Relaxed structures from a DFT study of Co(iPr-dad)2 adsorbed on Co/Si-terminated CoSi(100) precovered with 20.5 Co per nm²

They can include metastable forms and reference structures, such as a clean host or a free molecule. Learned potentials proposed many of the starting structures, and made any amorphous part.

A slab (C16Co97H32N4Si64, net moment 51.9 μB), relaxed in rev-vdW-DF2 with the first 64 atoms held:
213
Lattice="12.4992 0 0 0 12.4992 0 0 0 30" pbc="T T F"
Co 0 2.219 6
Co 6.25 2.219 6
Co 3.125 5.344 6
Co 9.374 5.344 6
Co 0 8.469 6
Co 6.25 8.469 6
Co 3.125 11.594 6
Co 9.374 11.594 6
Si 0.983 0 6.055
Si 7.232 0 6.055
Si 4.107 3.125 6.055
Si 10.357 3.125 6.055
Si 0.983 6.25 6.055
Si 7.232 6.25 6.055
Si 4.107 9.374 6.055
Si 10.357 9.374 6.055
Si 4.687 0.58 6.874
Si 10.937 0.58 6.874
Co 2.468 1.562 6.929
Co 8.718 1.562 6.929
Si 1.562 3.704 6.874
Si 7.812 3.704 6.874
Co 5.593 4.687 6.929
Co 11.842 4.687 6.929
Si 4.687 6.829 6.874
Si 10.937 6.829 6.874
Co 2.468 7.812 6.929
Co 8.718 7.812 6.929
Si 1.562 9.954 6.874
Si 7.812 9.954 6.874
Co 5.593 10.937 6.929
Co 11.842 10.937 6.929
Co 4.687 2.468 8.21
Co 10.937 2.468 8.21
Co 1.562 5.593 8.21
Co 7.812 5.593 8.21
Co 4.687 8.718 8.21
Co 10.937 8.718 8.21
Co 1.562 11.842 8.21
Co 7.812 11.842 8.21
Si 0.58 1.562 8.264
Si 6.829 1.562 8.264
Si 3.704 4.687 8.264
Si 9.954 4.687 8.264
Si 0.58 7.812 8.264
Si 6.829 7.812 8.264
Si 3.704 10.937 8.264
Si 9.954 10.937 8.264
Co 5.344 0 9.139
Co 11.594 0 9.139
Si 3.125 0.983 9.084
Si 9.374 0.983 9.084
Co 2.219 3.125 9.139
Co 8.469 3.125 9.139
Si 0 4.107 9.084
Si 6.25 4.107 9.084
Co 5.344 6.25 9.139
Co 11.594 6.25 9.139
Si 3.125 7.232 9.084
Si 9.374 7.232 9.084
Co 2.219 9.374 9.139
Co 8.469 9.374 9.139
Si 0 10.357 9.084
Si 6.25 10.357 9.084
Co 6.252 2.215 10.422
Co 12.497 2.21 10.419
Co 3.136 5.343 10.423
Co 9.377 5.342 10.423
Co 0.016 8.466 10.418
Co 6.253 8.469 10.431
Co 3.12 11.584 10.43
Co 9.377 11.586 10.421
Si 4.114 3.124 10.468
Si 10.361 3.127 10.471
Si 0.999 6.244 10.466
Si 7.241 6.255 10.476
Si 4.112 9.375 10.484
Si 10.371 9.373 10.466
Si 0.984 12.484 10.485
Si 7.236 12.497 10.468
Si 4.668 0.57 11.291
Si 10.922 0.572 11.291
Co 2.471 1.55 11.336
Co 8.722 1.558 11.343
Si 1.547 3.695 11.285
Si 7.803 3.704 11.29
Co 5.607 4.688 11.338
Co 11.852 4.683 11.339
Si 4.685 6.83 11.308
Si 10.924 6.812 11.296
Si 1.549 9.947 11.329
Si 7.803 9.944 11.304
Co 2.504 7.811 11.354
Co 8.729 7.81 11.354
Co 5.588 10.932 11.353
Co 11.863 10.924 11.356
Co 4.699 2.465 12.601
Co 10.947 2.476 12.601
Co 1.591 5.575 12.6
Co 7.849 5.597 12.611
Si 0.627 7.741 12.63
Co 4.718 8.724 12.641
Co 10.984 8.697 12.579
Co 1.549 11.831 12.645
Co 7.823 11.839 12.596
Si 0.588 1.509 12.691
Si 6.84 1.51 12.703
Si 3.738 4.641 12.693
Si 9.986 4.656 12.721
Si 6.873 7.763 12.729
Si 9.983 10.866 12.681
Si 3.706 10.879 12.752
Co 5.251 0.001 13.499
Si 3.14 1.019 13.525
Co 2.159 3.122 13.477
Co 8.404 3.136 13.487
Si 6.285 4.158 13.534
Co 5.307 6.259 13.514
Co 11.557 6.265 13.515
Co 8.421 9.396 13.53
Si 6.279 10.39 13.547
Co 11.532 12.488 13.467
Si 9.401 1.033 13.552
Si 0.016 4.139 13.556
Si 3.174 7.307 13.612
Si 9.434 7.296 13.588
Co 2.135 9.405 13.565
Si 12.489 10.428 13.73
Co 0.121 8.361 14.702
Co 9.4 11.598 14.735
Co 0.067 2.21 14.794
Co 6.29 2.261 14.792
Co 3.213 5.334 14.77
Co 9.459 5.383 14.819
Co 6.327 8.481 14.816
Co 3.09 11.663 14.834
Co 10.459 9.352 14.884
Co 7.187 12.492 14.918
Co 4.008 3.038 15.014
Co 10.295 3.101 14.971
Co 0.961 6.095 14.98
Co 7.198 6.229 15.017
Co 4.078 9.37 15.017
Co 0.713 12.356 15.151
Co 10.874 0.833 15.608
Co 2.299 1.531 15.572
Co 8.557 1.696 15.601
Co 5.494 4.711 15.596
Co 11.719 4.743 15.623
Co 8.602 7.95 15.628
Co 5.548 11.061 15.591
Co 4.666 0.788 15.684
Co 1.589 3.855 15.673
Co 7.805 3.95 15.679
Co 2.32 7.784 15.655
Co 4.737 6.926 15.817
Co 10.948 7.076 15.785
Co 1.336 10.207 15.833
Co 7.85 10.205 15.813
Co 11.268 11.038 16.158
H 4.39 9.585 16.71
C 3.357 9.011 16.896
Co 12.185 8.771 16.965
N 3.523 7.652 17.196
H 8.469 0.533 17.376
C 9.328 8.257 17.435
C 9.022 9.703 17.538
C 2.458 9.994 17.512
N 10.647 7.708 17.588
N 9.993 10.696 17.559
H 12.202 5.403 17.83
H 0.732 0.018 17.909
H 2.34 5.305 17.889
H 8.553 7.653 17.945
N 1.159 9.751 17.875
H 2.941 10.906 17.889
H 8.146 9.883 18.19
H 4.07 5.184 18.28
C 8.491 0.084 18.39
H 9.882 5.986 18.529
H 7.576 11.978 18.486
H 10.624 12.447 18.474
C 3.12 5.652 18.587
C 3.233 7.166 18.562
C 9.765 11.763 18.583
C 10.695 6.718 18.71
C 12.021 5.981 18.755
H 0.355 6.694 18.86
H 2.272 7.611 18.878
H 12.07 10.512 18.944
C 0.996 12.106 18.898
C 0.661 10.619 18.99
H 8.449 0.9 19.126
H 2.059 12.32 19.088
H 5.31 7.241 19.18
C 4.342 7.664 19.493
H 4.421 8.762 19.467
H 2.868 5.306 19.601
H 12.041 5.283 19.605
H 0.415 0.15 19.661
C 10.441 7.428 20.043
H 9.482 7.965 20.047
C 9.767 11.189 20.011
H 11.244 8.153 20.246
H 10.622 10.529 20.201
H 8.85 10.612 20.204
C 1.158 10.02 20.309
H 0.897 8.955 20.389
H 2.253 10.112 20.386
H 4.141 7.356 20.53
H 9.799 12.016 20.736
H 10.425 6.694 20.863
H 0.711 10.555 21.16

A slab (Co96Si64, net moment 55 μB), relaxed in rev-vdW-DF2 with the first 64 atoms held:
160
Lattice="12.4992 0 0 0 12.4992 0 0 0 30" pbc="T T F"
Co 0 2.219 6
Co 6.25 2.219 6
Co 3.125 5.344 6
Co 9.374 5.344 6
Co 0 8.469 6
Co 6.25 8.469 6
Co 3.125 11.594 6
Co 9.374 11.594 6
Si 0.983 0 6.055
Si 7.232 0 6.055
Si 4.107 3.125 6.055
Si 10.357 3.125 6.055
Si 0.983 6.25 6.055
Si 7.232 6.25 6.055
Si 4.107 9.374 6.055
Si 10.357 9.374 6.055
Si 4.687 0.58 6.874
Si 10.937 0.58 6.874
Co 2.468 1.562 6.929
Co 8.718 1.562 6.929
Si 1.562 3.704 6.874
Si 7.812 3.704 6.874
Co 5.593 4.687 6.929
Co 11.842 4.687 6.929
Si 4.687 6.829 6.874
Si 10.937 6.829 6.874
Co 2.468 7.812 6.929
Co 8.718 7.812 6.929
Si 1.562 9.954 6.874
Si 7.812 9.954 6.874
Co 5.593 10.937 6.929
Co 11.842 10.937 6.929
Co 4.687 2.468 8.21
Co 10.937 2.468 8.21
Co 1.562 5.593 8.21
Co 7.812 5.593 8.21
Co 4.687 8.718 8.21
Co 10.937 8.718 8.21
Co 1.562 11.842 8.21
Co 7.812 11.842 8.21
Si 0.58 1.562 8.264
Si 6.829 1.562 8.264
Si 3.704 4.687 8.264
Si 9.954 4.687 8.264
Si 0.58 7.812 8.264
Si 6.829 7.812 8.264
Si 3.704 10.937 8.264
Si 9.954 10.937 8.264
Co 5.344 0 9.139
Co 11.594 0 9.139
Si 3.125 0.983 9.084
Si 9.374 0.983 9.084
Co 2.219 3.125 9.139
Co 8.469 3.125 9.139
Si 0 4.107 9.084
Si 6.25 4.107 9.084
Co 5.344 6.25 9.139
Co 11.594 6.25 9.139
Si 3.125 7.232 9.084
Si 9.374 7.232 9.084
Co 2.219 9.374 9.139
Co 8.469 9.374 9.139
Si 0 10.357 9.084
Si 6.25 10.357 9.084
Co 0.004 2.216 10.424
Co 6.254 2.216 10.424
Co 3.129 5.34 10.424
Co 9.379 5.34 10.424
Co 0.004 8.465 10.424
Co 6.254 8.465 10.424
Co 3.129 11.59 10.424
Co 9.379 11.59 10.424
Si 0.99 -0.001 10.474
Si 7.239 -0.001 10.474
Si 4.114 3.124 10.474
Si 10.364 3.124 10.474
Si 0.99 6.249 10.474
Si 7.239 6.249 10.474
Si 4.114 9.373 10.474
Si 10.364 9.373 10.474
Si 4.677 0.573 11.297
Si 10.927 0.573 11.296
Co 2.479 1.557 11.346
Co 8.728 1.557 11.346
Si 1.552 3.698 11.297
Si 7.802 3.698 11.297
Co 5.604 4.682 11.346
Co 11.853 4.682 11.346
Si 4.677 6.823 11.297
Si 10.927 6.823 11.297
Co 2.479 7.807 11.346
Co 8.728 7.807 11.346
Si 1.552 9.948 11.296
Si 7.802 9.948 11.296
Co 5.603 10.932 11.346
Co 11.853 10.932 11.346
Co 4.71 2.463 12.608
Co 10.959 2.463 12.608
Co 1.585 5.588 12.608
Co 7.834 5.588 12.608
Co 4.709 8.713 12.608
Co 10.959 8.713 12.608
Co 1.585 11.838 12.608
Co 7.834 11.838 12.608
Si 0.605 1.513 12.707
Si 6.855 1.513 12.707
Si 3.73 4.638 12.707
Si 9.979 4.638 12.707
Si 0.605 7.762 12.707
Si 6.855 7.763 12.707
Si 3.73 10.887 12.707
Si 9.979 10.887 12.707
Co 5.29 0.004 13.504
Co 11.54 0.005 13.503
Co 2.165 3.129 13.504
Co 8.415 3.129 13.504
Co 5.29 6.254 13.504
Co 11.54 6.254 13.504
Co 2.165 9.379 13.503
Co 8.415 9.379 13.504
Si 3.154 1.023 13.565
Si 9.404 1.023 13.565
Si 0.029 4.147 13.565
Si 6.279 4.148 13.565
Si 3.154 7.273 13.565
Si 9.404 7.274 13.565
Si 0.03 10.398 13.564
Si 6.279 10.397 13.564
Co 0.078 2.231 14.814
Co 6.329 2.231 14.814
Co 3.203 5.356 14.814
Co 9.454 5.357 14.814
Co 0.079 8.481 14.813
Co 6.328 8.48 14.813
Co 3.203 11.606 14.813
Co 9.454 11.605 14.813
Co 4.062 3.056 14.993
Co 10.31 3.058 14.993
Co 0.936 6.183 14.993
Co 7.187 6.181 14.993
Co 4.061 9.308 14.992
Co 10.313 9.305 14.993
Co 0.937 12.43 14.992
Co 7.186 12.432 14.992
Co 2.355 1.615 15.633
Co 8.607 1.613 15.633
Co 5.48 4.74 15.633
Co 11.732 4.737 15.633
Co 2.357 7.863 15.632
Co 8.605 7.865 15.633
Co 5.483 10.988 15.632
Co 11.729 10.989 15.632
Co 4.702 0.778 15.707
Co 10.953 0.778 15.707
Co 1.577 3.904 15.708
Co 7.827 3.903 15.707
Co 4.702 7.029 15.707
Co 10.951 7.029 15.707
Co 1.575 10.153 15.706
Co 7.827 10.154 15.707
